Relaxed surfaces of Ti3ZnO (P4/mbm)

Miller indices refer to the conventional cell with roughly a = 5.5 Å, c = 4.3 Å. A slab's termination, or an adsorbate's site, needn't be the most stable one. Unless it was free, the lattice is the bulk crystal's, which may come from another functional.

A (001) slab (6 O, 18 Ti and 6 Zn atoms), relaxed in PBEsol with the first 10 atoms held:
30
Lattice="5.6026 0 0 0 5.6026 0 0 0 25.2363" pbc="T T F"
Ti 0 0 11.565
Zn 2.801 0 11.565
Zn 0 2.801 11.565
Ti 2.801 2.801 11.565
O 0 0 13.672
Ti 1.638 1.164 13.672
Ti 4.439 1.638 13.672
O 2.801 2.801 13.672
Ti 1.164 3.965 13.672
Ti 3.965 4.439 13.672
Ti 0 0 7.43
Ti 2.801 2.801 7.43
Zn 2.801 0 7.505
Zn 0 2.801 7.505
O 0 0 9.504
Ti 1.561 1.241 9.452
Ti 4.362 1.561 9.452
O 2.801 2.801 9.504
Ti 1.241 4.042 9.452
Ti 4.042 4.362 9.452
Ti 0 0 15.786
Zn 2.801 0 15.803
Zn 0 2.801 15.803
Ti 2.801 2.801 15.786
Ti 1.495 1.306 17.704
Ti 4.297 1.495 17.704
Ti 1.306 4.107 17.704
Ti 4.107 4.297 17.704
O 0 0 18.013
O 2.801 2.801 18.013

A (110) slab (6 O, 18 Ti and 6 Zn atoms), relaxed in PBEsol with the first 10 atoms held:
30
Lattice="4.2145 0 0 0 7.9233 0 0 0 24.9392" pbc="T T F"
Ti 2.107 0.335 11.312
Zn 0 1.981 11.312
Ti 2.107 3.627 11.312
Zn 0 5.943 11.312
Ti 2.107 5.943 12.957
Ti 0 0 13.293
O 2.107 0 13.293
Ti 0 3.962 13.293
O 2.107 3.962 13.293
Ti 2.107 1.981 13.628
Zn 0 1.981 7.409
Ti 2.107 4.216 7.352
Ti 2.107 7.669 7.352
Zn 0 5.943 7.592
Ti 2.107 1.981 9.018
O 2.107 0.015 9.348
Ti 0 0.052 9.324
Ti 0 3.91 9.324
O 2.107 3.946 9.348
Ti 2.107 5.943 9.54
Zn 0 1.981 15.258
Ti 2.107 4.219 15.307
Zn 0 5.943 15.269
Ti 2.107 7.666 15.307
Ti 2.107 1.981 16.913
Ti 0 0.008 17.069
Ti 0 3.954 17.069
Ti 2.107 5.943 17.315
O 2.107 0.038 17.437
O 2.107 3.924 17.437

A (100) slab (6 O, 18 Ti and 6 Zn atoms), relaxed in PBEsol:
30
Lattice="4.2145 0 0 0 5.6026 0 0 0 31.0342" pbc="T T F"
Ti 2.107 3.914 7.564
O 2.107 0.055 8.353
Ti 0 0.126 8.594
Zn 0 2.998 8.702
Ti 2.107 1.605 9.61
Ti 2.107 4.425 10.105
O 2.107 2.759 11.268
Zn 0 5.566 11.307
Ti 0 2.749 11.397
Ti 2.107 1.15 12.489
Ti 2.107 3.935 12.919
Ti 0 5.578 14.086
O 2.107 5.571 14.106
Zn 0 2.79 14.151
Ti 2.107 1.596 15.303
Ti 2.107 4.397 15.731
Ti 0 2.777 16.948
O 2.107 2.769 16.928
Zn 0 5.591 16.883
Ti 2.107 1.133 18.116
Ti 2.107 3.952 18.545
Ti 0 5.55 19.637
Zn 0 2.765 19.727
O 2.107 5.561 19.766
Ti 2.107 1.623 20.93
Ti 2.107 4.406 21.424
Zn 0 0.197 22.332
Ti 0 2.928 22.44
O 2.107 2.856 22.681
Ti 2.107 1.113 23.471

A (201) slab (10 O, 30 Ti and 10 Zn atoms), relaxed in PBEsol:
50
Lattice="5.6026 0 0 0 10.1212 0 0 0 26.3649" pbc="T T F"
O 5.544 1.851 7.572
Ti 4.483 6.153 8.149
Ti 3.974 1.084 8.318
Ti 1.167 0.837 8.633
Zn 2.732 3.499 8.588
Ti 5.596 3.519 8.556
Zn 0.198 8.477 8.556
Ti 1.683 5.913 8.725
Ti 3.039 8.364 8.798
O 5.54 5.32 9.636
O 2.81 0.225 9.666
Ti 4.496 9.753 10.619
Ti 3.93 4.663 10.654
Ti 2.794 1.984 10.841
Ti 5.483 7.04 10.807
Zn 0.017 2.026 10.851
Ti 1.148 4.44 11.029
Zn 2.629 6.929 11.019
Ti 1.665 9.408 11.017
O 2.774 3.731 12.013
O 5.588 8.778 11.992
Ti 4.394 3.052 13.007
Ti 3.939 8.149 12.997
Ti 0.019 0.443 13.111
Zn 2.784 0.425 13.175
Zn 5.585 5.453 13.19
Ti 2.82 5.435 13.254
Ti 1.593 2.825 13.358
Ti 1.138 7.85 13.368
O 5.575 2.147 14.352
O 2.786 7.221 14.373
Ti 3.95 1.438 15.336
Ti 4.467 6.591 15.348
Zn 5.43 9.069 15.346
Zn 2.818 3.852 15.514
Ti 5.596 3.894 15.524
Ti 2.682 8.959 15.558
Ti 1.129 1.215 15.71
Ti 1.694 6.246 15.746
O 2.738 0.558 16.729
O 0.008 5.653 16.699
Ti 0.237 7.635 17.567
Ti 4.485 10.086 17.639
Ti 3.968 5.041 17.732
Ti 2.795 2.359 17.808
Zn 5.533 2.379 17.777
Zn 2.999 7.522 17.809
Ti 1.173 4.794 18.046
Ti 1.681 9.846 18.216
O 2.742 4.027 18.793
